Relaxed structures: I-4 Ni3P(100) on I-42m Cu2HgSiTe4(001)

2 cells of Ni3P(100) on 2 of Cu2HgSiTe4(001), with [010] along [110]; the film is strained by +0.3% and −2.1% in the plane and +1.5% along its normal. The learned potential PET-MAD placed the film on the substrate, for up to three pairs of terminations. DFT then relaxed up to 6 Å on each side of the interface, with the rest of the substrate held and the rest of the film rigid, and the same atoms of each slab alone.

The interface (16 Cu, 8 Hg, 72 Ni, 24 P, 8 Si and 32 Te atoms), relaxed in r2SCAN+rVV10:
160
Lattice="6.1213 6.1213 0 -6.1213 6.1213 0 0 0 50.4" pbc="T T F"
Te -1.153 1.529 7.488
Te 1.196 4.625 7.488
Cu -3.062 6.167 7.46
Cu 3.059 6.167 7.46
Te -1.153 7.65 7.488
Te 1.196 10.746 7.488
Hg -3.069 9.167 8.986
Hg 3.053 9.167 8.986
Si -0.002 6.12 9.151
Si 6.12 6.12 9.151
Te -1.434 4.707 10.704
Te 4.687 4.707 10.704
Te -4.695 7.532 10.712
Te 1.426 7.532 10.712
Cu 0 3.061 12.057
Cu -3.061 6.121 12.057
Cu 3.061 6.121 12.057
Cu 0 9.182 12.057
Te -1.658 1.659 13.408
Te -4.463 4.463 13.408
Te 1.658 4.463 13.408
Te -1.659 7.78 13.408
Hg 0 0 15.005
Si -3.061 3.061 15.005
Si 3.061 3.061 15.005
Hg 0 6.121 15.005
Te 1.659 1.659 16.603
Te -1.659 4.463 16.603
Te 4.463 4.463 16.603
Te 1.658 7.78 16.603
Cu 0 3.061 17.954
Cu -3.061 6.121 17.954
Cu 3.061 6.121 17.954
Cu 0 9.182 17.954
Te -1.402 1.402 19.304
Te -4.719 4.719 19.304
Te 1.402 4.719 19.304
Te -1.402 7.523 19.304
Si 0 0 20.902
Hg -3.061 3.061 20.902
Hg 3.061 3.061 20.902
Si 0 6.121 20.902
Te 1.402 1.402 22.5
Te -1.402 4.719 22.5
Te 4.719 4.719 22.5
Te 1.402 7.523 22.5
Cu 0 3.061 23.85
Cu -3.061 6.121 23.85
Cu 3.061 6.121 23.85
Cu 0 9.182 23.85
Te 1.672 4.445 25.202
Te -4.461 4.465 25.212
Te -1.669 7.824 25.15
Te 4.372 7.854 25.187
Hg 5.91 6.043 26.655
Hg -0.228 6.053 26.709
Si -3.104 9.122 26.852
Si 3.003 9.198 26.936
Te -4.025 7.173 28.317
Te -1.053 4.002 28.415
Te 4.239 4.585 28.521
Te 1.579 7.676 28.465
Cu 1.965 3.632 29.597
Cu -0.086 9.228 29.684
Ni 0.391 1.806 30.058
Ni -2.629 4.937 30.142
Ni -3.069 7.721 30.515
Ni -0.083 4.777 30.552
P 1.455 10.774 30.639
Ni 5.573 5.618 30.749
P 4.503 7.659 30.658
Ni 2.517 8.686 30.684
Ni 3.849 3.904 31.304
Ni 0.784 6.995 31.343
P 1.849 4.982 31.44
P -1.177 7.969 31.434
Ni -1.418 3.374 31.844
Ni -4.487 6.446 31.869
Ni 1.302 2.926 32.049
Ni -1.736 5.986 32.111
Ni 3.253 6.525 32.082
Ni 0.179 9.61 32.133
Ni -0.538 1.122 32.592
Ni -3.595 4.172 32.572
P 4.899 5.103 32.897
P 1.863 8.17 32.889
Ni -2.717 8.136 33.024
Ni 0.334 5.072 33.053
Ni 2.852 4.518 33.522
P -0.265 3.007 33.645
Ni -0.192 7.599 33.557
P -3.336 6.059 33.653
Ni 3.724 8.366 34.014
Ni 0.657 11.434 34.02
Ni 1.34 1.589 34.33
Ni -1.73 4.637 34.337
Ni 1.959 6.574 34.488
Ni -1.11 9.64 34.491
Ni 4.557 6.209 34.794
Ni 1.502 9.271 34.792
P -0.063 6.044 35.099
P -3.123 9.106 35.093
Ni 0.992 4.006 35.233
Ni -2.077 7.072 35.224
Ni -0.702 2.339 35.817
Ni -3.763 5.399 35.817
P -2.723 3.387 35.941
P -5.784 6.448 35.941
Ni 3.205 4.881 36.227
Ni 0.145 7.941 36.227
Ni 2.861 7.487 36.527
Ni -0.2 10.547 36.527
Ni 1.714 1.976 36.717
Ni -1.347 5.037 36.717
Ni 1.038 5.688 37.026
Ni -2.022 8.749 37.026
P 0.309 3.588 37.43
P -2.752 6.648 37.43
Ni 4.921 6.579 37.491
Ni 1.861 9.64 37.491
Ni -1.755 2.956 38.017
Ni -4.816 6.017 38.017
P 4.327 4.543 38.085
P 1.266 7.603 38.085
Ni 2.205 3.818 38.463
Ni -0.855 6.879 38.463
Ni 2.887 6.209 38.797
Ni -0.174 9.269 38.797
Ni 0.372 1.95 38.947
Ni -2.688 5.011 38.947
Ni -0.051 4.709 39.238
Ni -3.111 7.769 39.238
P 4.482 7.586 39.63
P 1.421 10.646 39.63
Ni 5.548 5.574 39.74
Ni 2.487 8.634 39.74
Ni 0.86 6.924 40.227
Ni -2.201 9.984 40.227
P 1.883 4.925 40.369
P -1.177 7.985 40.369
Ni -1.375 3.397 40.663
Ni -4.436 6.457 40.663
Ni 1.295 2.911 40.896
Ni -1.766 5.972 40.896
Ni 3.165 6.556 41.246
Ni 0.104 9.617 41.246
Ni -0.58 1.154 41.545
Ni -3.64 4.215 41.545
Ni 0.34 5.029 41.83
Ni -2.721 8.089 41.83
P 4.753 5.135 42.035
P 1.692 8.196 42.035
Ni 2.769 4.282 42.323
Ni -0.292 7.343 42.323
Ni -2.406 2.412 42.631
Ni -5.467 5.473 42.631
P -0.244 3.102 42.668
P -3.304 6.162 42.668
Ni 1.346 1.69 42.966
Ni -1.715 4.751 42.966

The strained slab of I-4 Ni3P(100) alone (72 Ni and 24 P atoms), relaxed in r2SCAN+rVV10:
96
Lattice="6.1213 6.1213 0 -6.1213 6.1213 0 0 0 25.6" pbc="T T F"
Ni 0.364 1.947 6.504
Ni -2.697 5.009 6.505
Ni -0.069 4.636 6.722
Ni -3.129 7.694 6.723
P 4.445 7.688 6.661
P 1.384 10.749 6.661
Ni 5.57 5.651 6.935
Ni 2.51 8.712 6.934
P 1.884 4.929 7.395
P -1.177 7.99 7.396
Ni 3.825 3.881 7.487
Ni 0.764 6.942 7.488
Ni -1.459 3.352 7.963
Ni -4.52 6.413 7.964
Ni 3.238 6.503 8.112
Ni 0.178 9.564 8.112
Ni 1.407 2.965 8.233
Ni -1.654 6.026 8.235
Ni -0.576 1.138 8.738
Ni -3.636 4.199 8.738
P 4.9 5.099 8.993
P 1.84 8.16 8.992
Ni 0.402 5.068 9.164
Ni -2.659 8.129 9.165
Ni 2.864 4.541 9.672
Ni -0.196 7.602 9.672
P -0.258 3.02 9.755
P -3.319 6.08 9.755
Ni 3.713 8.383 10.112
Ni 0.652 11.443 10.112
Ni 1.347 1.587 10.433
Ni -1.712 4.648 10.433
Ni 1.968 6.59 10.585
Ni -1.093 9.65 10.586
Ni 4.564 6.213 10.908
Ni 1.503 9.274 10.908
P -0.045 6.044 11.202
P -3.106 9.105 11.202
Ni 1.002 4.002 11.344
Ni -2.058 7.062 11.344
Ni -0.7 2.34 11.921
Ni -3.76 5.401 11.921
P -2.721 3.389 12.045
P -5.782 6.45 12.045
Ni 3.208 4.882 12.331
Ni 0.147 7.943 12.331
Ni 2.863 7.488 12.631
Ni -0.198 10.549 12.631
Ni 1.716 1.978 12.82
Ni -1.345 5.038 12.82
Ni 1.04 5.69 13.13
Ni -2.02 8.751 13.13
P 0.311 3.589 13.533
P -2.75 6.65 13.533
Ni 4.923 6.581 13.595
Ni 1.863 9.642 13.595
Ni -1.753 2.958 14.121
Ni -4.814 6.018 14.121
P 4.329 4.544 14.189
P 1.268 7.605 14.189
Ni 2.207 3.82 14.567
Ni -0.853 6.881 14.567
Ni 2.889 6.21 14.901
Ni -0.171 9.271 14.901
Ni 0.375 1.952 15.05
Ni -2.686 5.012 15.05
Ni -0.049 4.71 15.341
Ni -3.109 7.771 15.341
P 4.484 7.587 15.734
P 1.423 10.648 15.734
Ni 5.55 5.575 15.844
Ni 2.489 8.636 15.844
Ni 0.862 6.925 16.331
Ni -2.199 9.986 16.331
P 1.885 4.926 16.473
P -1.175 7.987 16.473
Ni -1.373 3.398 16.767
Ni -4.434 6.459 16.767
Ni 1.297 2.913 17
Ni -1.764 5.973 17
Ni 3.167 6.558 17.35
Ni 0.106 9.619 17.35
Ni -0.578 1.156 17.649
Ni -3.638 4.216 17.649
Ni 0.342 5.031 17.934
Ni -2.719 8.091 17.934
P 4.755 5.137 18.139
P 1.694 8.197 18.139
Ni 2.771 4.284 18.426
Ni -0.29 7.344 18.426
Ni -2.404 2.414 18.735
Ni -5.465 5.474 18.735
P -0.242 3.103 18.772
P -3.302 6.164 18.772
Ni 1.348 1.692 19.07
Ni -1.712 4.753 19.07

The interface (16 Cu, 8 Hg, 72 Ni, 24 P, 8 Si and 32 Te atoms), relaxed in r2SCAN+rVV10:
160
Lattice="6.1213 6.1213 0 -6.1213 6.1213 0 0 0 50.4" pbc="T T F"
Te -1.153 1.529 7.384
Te 1.196 4.625 7.384
Cu -3.062 6.167 7.356
Cu 3.059 6.167 7.356
Te -1.153 7.65 7.384
Te 1.196 10.746 7.384
Hg -3.069 9.167 8.881
Hg 3.053 9.167 8.881
Si -0.002 6.12 9.047
Si 6.12 6.12 9.047
Te -1.434 4.707 10.6
Te 4.687 4.707 10.6
Te -4.695 7.532 10.608
Te 1.426 7.532 10.608
Cu 0 3.061 11.953
Cu -3.061 6.121 11.953
Cu 3.061 6.121 11.953
Cu 0 9.182 11.953
Te -1.658 1.659 13.303
Te -4.463 4.463 13.303
Te 1.658 4.463 13.303
Te -1.659 7.78 13.303
Hg 0 0 14.901
Si -3.061 3.061 14.901
Si 3.061 3.061 14.901
Hg 0 6.121 14.901
Te 1.659 1.659 16.499
Te -1.659 4.463 16.499
Te 4.463 4.463 16.499
Te 1.658 7.78 16.499
Cu 0 3.061 17.849
Cu -3.061 6.121 17.849
Cu 3.061 6.121 17.849
Cu 0 9.182 17.849
Te -1.402 1.402 19.2
Te -4.719 4.719 19.2
Te 1.402 4.719 19.2
Te -1.402 7.523 19.2
Si 0 0 20.798
Hg -3.061 3.061 20.798
Hg 3.061 3.061 20.798
Si 0 6.121 20.798
Te 1.402 1.402 22.395
Te -1.402 4.719 22.395
Te 4.719 4.719 22.395
Te 1.402 7.523 22.395
Cu 0 3.061 23.746
Cu -3.061 6.121 23.746
Cu 3.061 6.121 23.746
Cu 0 9.182 23.746
Te -1.7 1.714 25.07
Te -4.289 4.292 25.094
Te 1.614 4.52 25.088
Te -1.649 7.752 25.099
Hg -5.993 6.09 26.229
Si 3.062 3.095 26.632
Hg -0.104 6.04 26.847
Si -2.957 3.008 26.965
Te 1.292 1.889 27.989
Te 4.512 4.619 27.992
Te 1.818 7.533 28.488
Te -1.973 4.834 28.672
Cu 0.522 9.538 29.397
Cu -0.014 3.318 29.705
Ni -4.471 7.384 30.371
Ni -1.538 10.389 30.437
P 0.571 11.548 30.531
P -2.494 8.415 30.645
Ni -3.521 4.705 30.918
Ni -1.009 5.153 30.938
Ni 2.038 8.223 30.874
Ni -0.479 7.813 31.101
Ni 5.089 6.701 31.236
Ni 2.022 3.668 31.252
Ni -1.707 2.976 31.579
Ni 1.328 6.052 31.565
P 0.359 2.297 31.882
P 3.39 5.39 31.864
Ni 0.443 9.978 32.045
Ni -2.619 6.824 32.069
Ni -5.113 6.378 32.573
P 2.527 9.359 32.613
Ni -2.087 9.453 32.63
P -0.514 6.281 32.675
Ni 0.214 4.173 33.014
Ni 3.249 7.251 32.975
Ni -2.188 4.795 33.338
Ni 0.874 7.915 33.333
Ni 1.991 2.37 33.527
Ni 5.047 5.458 33.508
Ni -0.701 1.937 33.805
Ni 2.376 5.01 33.811
P -3.567 6.479 34.12
P -0.507 9.567 34.118
Ni -1.531 7.543 34.242
Ni 1.527 10.592 34.229
Ni 0.139 5.857 34.841
Ni 3.191 8.909 34.829
P 2.154 6.9 34.943
P -0.912 3.83 34.951
Ni -5.473 6.711 35.233
Ni -2.415 9.773 35.239
Ni 1.104 3.308 35.536
Ni 4.166 6.369 35.535
Ni -2.568 5.209 35.727
Ni 0.497 8.274 35.727
Ni -3.22 7.606 36.035
Ni -0.16 10.666 36.035
P -1.12 6.876 36.438
P 1.941 9.937 36.438
Ni -1.051 2.307 36.5
Ni 2.01 5.367 36.5
Ni -0.506 4.836 37.039
Ni 2.554 7.896 37.039
P 1.002 1.69 37.101
P 4.063 4.751 37.101
Ni -4.395 5.707 37.505
Ni -1.334 8.767 37.505
Ni 2.398 3.308 37.814
Ni 5.459 6.369 37.814
Ni -2.563 3.922 38.007
Ni 0.497 6.982 38.007
Ni -2.221 6.503 38.289
Ni 0.84 9.564 38.289
P 1.011 4.973 38.609
P 4.072 8.034 38.609
Ni -0.029 2.959 38.719
Ni 3.032 6.02 38.719
Ni -4.456 7.406 39.27
Ni -1.396 10.466 39.27
P -2.428 8.416 39.411
P 0.633 11.477 39.411
Ni -0.879 5.202 39.769
Ni 2.181 8.263 39.769
Ni -3.489 4.772 40.034
Ni -0.428 7.833 40.034
Ni 2.051 3.698 40.169
Ni 5.112 6.759 40.169
Ni -1.696 3.018 40.57
Ni 1.365 6.079 40.57
P 0.434 2.303 40.863
P 3.494 5.364 40.863
Ni -2.574 6.848 40.892
Ni 0.487 9.908 40.892
Ni -5.066 6.325 41.44
Ni -2.006 9.386 41.44
P -0.467 6.214 41.742
P 2.594 9.275 41.742
Ni 0.201 4.143 41.949
Ni 3.262 7.204 41.949
Ni -2.213 4.876 42.324
Ni 0.847 7.937 42.324
Ni 2.007 2.332 42.381
Ni 5.067 5.392 42.381
Ni -0.623 1.725 42.552
Ni 2.438 4.786 42.552
Ni -1.604 7.534 43.018
Ni 1.456 10.595 43.018
P -3.578 6.443 43.069
P -0.517 9.503 43.069

The strained slab of I-4 Ni3P(100) alone (72 Ni and 24 P atoms), relaxed in r2SCAN+rVV10:
96
Lattice="6.1213 6.1213 0 -6.1213 6.1213 0 0 0 25.92" pbc="T T F"
Ni -4.45 7.319 6.697
P -2.472 8.413 6.653
Ni -1.39 10.38 6.696
P 0.589 11.474 6.652
Ni -1.056 5.246 7.171
Ni 2.004 8.307 7.17
Ni -3.523 4.815 7.339
Ni -0.463 7.876 7.339
Ni 2.091 3.646 7.408
Ni 5.152 6.706 7.407
Ni -1.714 3.027 7.787
Ni 1.347 6.088 7.787
P 0.36 2.33 7.981
P 3.421 5.391 7.98
Ni -2.6 6.929 8.27
Ni 0.46 9.99 8.27
Ni -5.122 6.359 8.829
Ni -2.062 9.419 8.829
P -0.508 6.312 8.865
P 2.552 9.373 8.864
Ni 0.203 4.178 9.151
Ni 3.264 7.239 9.151
Ni -2.172 4.857 9.554
Ni 0.889 7.918 9.554
Ni 1.97 2.39 9.673
Ni 5.03 5.451 9.672
Ni -0.674 1.937 9.955
Ni 2.387 4.998 9.955
P -3.571 6.51 10.327
P -0.51 9.571 10.327
Ni -1.517 7.539 10.453
Ni 1.543 10.599 10.453
Ni 0.153 5.832 11.018
Ni 3.213 8.893 11.018
P -0.893 3.815 11.124
P 2.168 6.876 11.124
Ni -5.485 6.713 11.436
Ni -2.425 9.774 11.436
Ni 1.117 3.302 11.721
Ni 4.178 6.363 11.721
Ni -2.551 5.2 11.93
Ni 0.51 8.261 11.93
Ni -3.21 7.6 12.227
Ni -0.149 10.661 12.227
P -1.109 6.87 12.631
P 1.952 9.931 12.631
Ni -1.04 2.301 12.693
Ni 2.021 5.362 12.693
Ni -0.495 4.83 13.232
Ni 2.565 7.891 13.232
P 1.013 1.684 13.294
P 4.074 4.745 13.294
Ni -4.384 5.701 13.697
Ni -1.324 8.761 13.697
Ni 2.409 3.302 14.007
Ni 5.47 6.363 14.007
Ni -2.552 3.916 14.199
Ni 0.508 6.977 14.199
Ni -2.21 6.497 14.481
Ni 0.851 9.558 14.481
P 1.022 4.968 14.802
P 4.082 8.029 14.802
Ni -0.018 2.953 14.911
Ni 3.042 6.014 14.911
Ni -4.446 7.4 15.462
Ni -1.385 10.461 15.462
P -2.417 8.411 15.604
P 0.644 11.471 15.604
Ni -0.869 5.197 15.961
Ni 2.192 8.258 15.961
Ni -3.478 4.766 16.226
Ni -0.417 7.827 16.226
Ni 2.062 3.693 16.362
Ni 5.123 6.753 16.362
Ni -1.685 3.012 16.762
Ni 1.375 6.073 16.762
P 0.444 2.298 17.055
P 3.505 5.358 17.055
Ni -2.563 6.842 17.084
Ni 0.498 9.902 17.084
Ni -5.055 6.319 17.633
Ni -1.995 9.38 17.633
P -0.456 6.208 17.934
P 2.605 9.269 17.934
Ni 0.212 4.138 18.142
Ni 3.272 7.198 18.142
Ni -2.203 4.871 18.516
Ni 0.858 7.931 18.516
Ni 2.017 2.326 18.573
Ni 5.078 5.387 18.573
Ni -0.612 1.72 18.744
Ni 2.448 4.78 18.744
Ni -1.593 7.529 19.21
Ni 1.467 10.589 19.21
P -3.567 6.437 19.261
P -0.506 9.498 19.261

The interface (16 Cu, 8 Hg, 72 Ni, 24 P, 8 Si and 32 Te atoms), relaxed in r2SCAN+rVV10:
160
Lattice="6.1213 6.1213 0 -6.1213 6.1213 0 0 0 50.4" pbc="T T F"
Te -1.153 1.529 7.581
Te 1.196 4.625 7.582
Cu -3.062 6.167 7.553
Cu 3.059 6.167 7.553
Te -1.153 7.65 7.581
Te 1.196 10.746 7.582
Hg -3.069 9.167 9.079
Hg 3.053 9.167 9.079
Si -0.002 6.12 9.245
Si 6.12 6.12 9.245
Te -1.434 4.707 10.797
Te 4.687 4.707 10.797
Te -4.695 7.532 10.805
Te 1.426 7.532 10.805
Cu 0 3.061 12.15
Cu -3.061 6.121 12.15
Cu 3.061 6.121 12.15
Cu 0 9.182 12.15
Te -1.658 1.659 13.501
Te -4.463 4.463 13.501
Te 1.658 4.463 13.501
Te -1.659 7.78 13.501
Hg 0 0 15.099
Si -3.061 3.061 15.099
Si 3.061 3.061 15.099
Hg 0 6.121 15.099
Te 1.659 1.659 16.696
Te -1.659 4.463 16.696
Te 4.463 4.463 16.696
Te 1.658 7.78 16.696
Cu 0 3.061 18.047
Cu -3.061 6.121 18.047
Cu 3.061 6.121 18.047
Cu 0 9.182 18.047
Te -1.402 1.402 19.398
Te -4.719 4.719 19.398
Te 1.402 4.719 19.398
Te -1.402 7.523 19.398
Si 0 0 20.995
Hg -3.061 3.061 20.995
Hg 3.061 3.061 20.995
Si 0 6.121 20.995
Te 1.402 1.402 22.593
Te -1.402 4.719 22.593
Te 4.719 4.719 22.593
Te 1.402 7.523 22.593
Cu 0 3.061 23.944
Cu -3.061 6.121 23.944
Cu 3.061 6.121 23.944
Cu 0 9.182 23.944
Te -4.335 4.394 25.194
Te 1.683 4.398 25.248
Te -1.692 1.696 25.269
Te -1.52 7.621 25.404
Hg -5.956 6.135 26.553
Si -3.005 9.069 26.854
Si -2.867 3.243 27.017
Hg 0.524 5.684 27.435
Te 4.089 4.996 28.135
Te 1.075 8.482 28.095
Te 1.475 1.701 28.58
Te -2.252 4.9 29.108
Cu 0.14 3.717 29.172
Cu 0.102 10.543 29.591
Ni -0.078 6.04 29.946
Ni -2.974 9.184 30.087
Ni 0.734 8.345 30.497
Ni 3.769 5.365 30.553
P 1.623 4.753 30.69
P -1.415 7.765 30.699
Ni -4.476 6.395 30.785
Ni -1.538 3.358 30.928
Ni 1.039 2.744 31.359
P 5.743 5.765 31.354
P 2.643 8.665 31.399
Ni -1.975 5.829 31.486
Ni 1.873 6.588 31.843
Ni -1.157 9.684 31.799
Ni 4.267 7.286 32.114
Ni 1.213 10.357 32.059
Ni 0.063 4.863 32.301
Ni -3.029 7.931 32.299
Ni 2.755 4.379 32.634
Ni -0.291 7.46 32.622
P -0.507 2.847 32.877
P -3.58 5.902 32.887
Ni 0.542 0.85 33.006
Ni -2.576 3.894 33.064
Ni 5.019 5.254 33.597
Ni 1.922 8.301 33.614
P 2.998 6.286 33.748
P -0.081 9.361 33.719
Ni 1.405 3.055 34.038
Ni -1.648 6.118 34.045
Ni 0.963 5.78 34.332
Ni -2.1 8.832 34.323
Ni -1.495 1.561 34.515
Ni -4.577 4.616 34.497
Ni -0.842 3.946 34.819
Ni -3.906 7.001 34.822
P 0.113 0.157 35.224
P -2.953 3.216 35.229
Ni 3.109 4.765 35.297
Ni 0.041 7.842 35.299
Ni 2.562 7.302 35.826
Ni -0.499 10.363 35.826
P 1.054 4.156 35.888
P -2.007 7.217 35.888
Ni 0.329 2.052 36.291
Ni -2.731 5.112 36.291
Ni -0.343 5.774 36.601
Ni -3.403 8.835 36.601
Ni 4.616 6.385 36.79
Ni 1.555 9.446 36.79
Ni -1.83 2.877 37.089
Ni -4.891 5.938 37.089
P 4.09 4.369 37.379
P 1.029 7.43 37.379
Ni 2.064 5.416 37.496
Ni -0.997 8.476 37.496
Ni 0.368 3.756 38.065
Ni -2.693 6.817 38.065
P 1.418 1.72 38.218
P -1.643 4.78 38.218
Ni 2.937 7.661 38.507
Ni -0.124 10.721 38.507
Ni -0.598 1.16 38.822
Ni -3.658 4.221 38.822
Ni 3.075 3.107 38.977
Ni 0.014 6.168 38.977
Ni 3.783 5.493 39.299
Ni 0.722 8.553 39.299
Ni -1.5 3.206 39.724
P 1.626 4.736 39.656
Ni -4.561 6.267 39.724
P -1.434 7.797 39.656
Ni 0.961 2.685 40.236
Ni -2.099 5.746 40.236
P 5.651 5.713 40.41
P 2.591 8.773 40.41
Ni 1.932 6.618 40.659
Ni -1.129 9.679 40.659
Ni -0.049 4.787 41.173
Ni -3.11 7.848 41.173
Ni 4.248 7.365 41.291
Ni 1.188 10.425 41.291
Ni 2.821 4.407 41.452
Ni -0.24 7.468 41.452
Ni 0.601 0.811 41.922
Ni -2.46 3.872 41.922
P -0.514 2.824 41.996
P -3.575 5.885 41.996
Ni 5 5.168 42.471
Ni 1.94 8.229 42.471
Ni 1.443 3.096 42.685
Ni -1.617 6.156 42.685
P 3.062 6.179 42.757
P 0.001 9.24 42.757
Ni 1.008 5.862 42.891
Ni -2.053 8.922 42.891

The strained slab of I-4 Ni3P(100) alone (72 Ni and 24 P atoms), relaxed in r2SCAN+rVV10:
96
Lattice="6.1213 6.1213 0 -6.1213 6.1213 0 0 0 25.6" pbc="T T F"
Ni 0.059 6.066 6.467
Ni -3.001 9.128 6.467
P 1.639 4.652 6.816
Ni 3.796 5.348 6.804
P -1.422 7.713 6.816
Ni 0.736 8.408 6.804
Ni -1.395 3.474 7.156
Ni -4.456 6.535 7.156
P 2.744 8.745 7.428
P -0.317 11.806 7.429
Ni 1.046 2.734 7.637
Ni -2.016 5.794 7.636
Ni 1.973 6.622 7.922
Ni -1.086 9.683 7.921
Ni 4.331 7.301 8.23
Ni 1.271 10.361 8.23
Ni 0.08 4.861 8.555
Ni -2.98 7.921 8.554
Ni 2.771 4.375 8.812
Ni -0.291 7.435 8.811
P -0.504 2.839 9.099
P -3.564 5.9 9.099
Ni 0.5 0.827 9.244
Ni -2.56 3.887 9.244
Ni 5.008 5.228 9.764
Ni 1.947 8.289 9.764
P 3.011 6.289 9.863
P -0.05 9.35 9.862
Ni 1.422 3.054 10.231
Ni -1.639 6.115 10.231
Ni 0.992 5.798 10.524
Ni -2.068 8.859 10.524
Ni -1.512 1.549 10.675
Ni -4.573 4.609 10.675
Ni -0.839 3.946 11.011
Ni -3.899 7.006 11.011
P 0.109 0.159 11.402
P -2.952 3.22 11.402
Ni 3.117 4.795 11.473
Ni 0.057 7.856 11.472
Ni 2.57 7.312 12.003
Ni -0.491 10.373 12.003
P 1.061 4.167 12.065
P -2 7.227 12.065
Ni 0.337 2.062 12.469
Ni -2.724 5.122 12.469
Ni -0.335 5.784 12.778
Ni -3.396 8.845 12.778
Ni 4.623 6.395 12.967
Ni 1.563 9.456 12.967
Ni -1.823 2.887 13.266
Ni -4.883 5.948 13.266
P 4.097 4.379 13.557
P 1.036 7.44 13.557
Ni 2.072 5.426 13.674
Ni -0.989 8.486 13.674
Ni 0.375 3.766 14.242
Ni -2.686 6.827 14.242
P 1.425 1.73 14.396
P -1.636 4.79 14.396
Ni 2.944 7.671 14.685
Ni -0.117 10.731 14.685
Ni -0.59 1.17 15
Ni -3.651 4.231 15
Ni 3.082 3.118 15.155
Ni 0.021 6.178 15.155
Ni 3.79 5.503 15.477
Ni 0.73 8.564 15.477
P 1.634 4.747 15.833
P -1.427 7.807 15.833
Ni -1.493 3.216 15.902
Ni -4.553 6.277 15.902
Ni 0.969 2.695 16.413
Ni -2.092 5.756 16.413
P 5.659 5.723 16.587
P 2.598 8.783 16.587
Ni 1.939 6.628 16.837
Ni -1.121 9.689 16.837
Ni -0.042 4.797 17.351
Ni -3.103 7.858 17.351
Ni 4.256 7.375 17.469
Ni 1.195 10.435 17.469
Ni 2.828 4.417 17.63
Ni -0.232 7.478 17.63
Ni 0.608 0.821 18.1
Ni -2.453 3.882 18.1
P -0.506 2.834 18.174
P -3.567 5.895 18.174
Ni 5.008 5.178 18.649
Ni 1.947 8.239 18.649
Ni 1.451 3.106 18.862
Ni -1.61 6.166 18.862
P 3.069 6.189 18.935
P 0.008 9.25 18.935
Ni 1.015 5.872 19.069
Ni -2.045 8.932 19.069
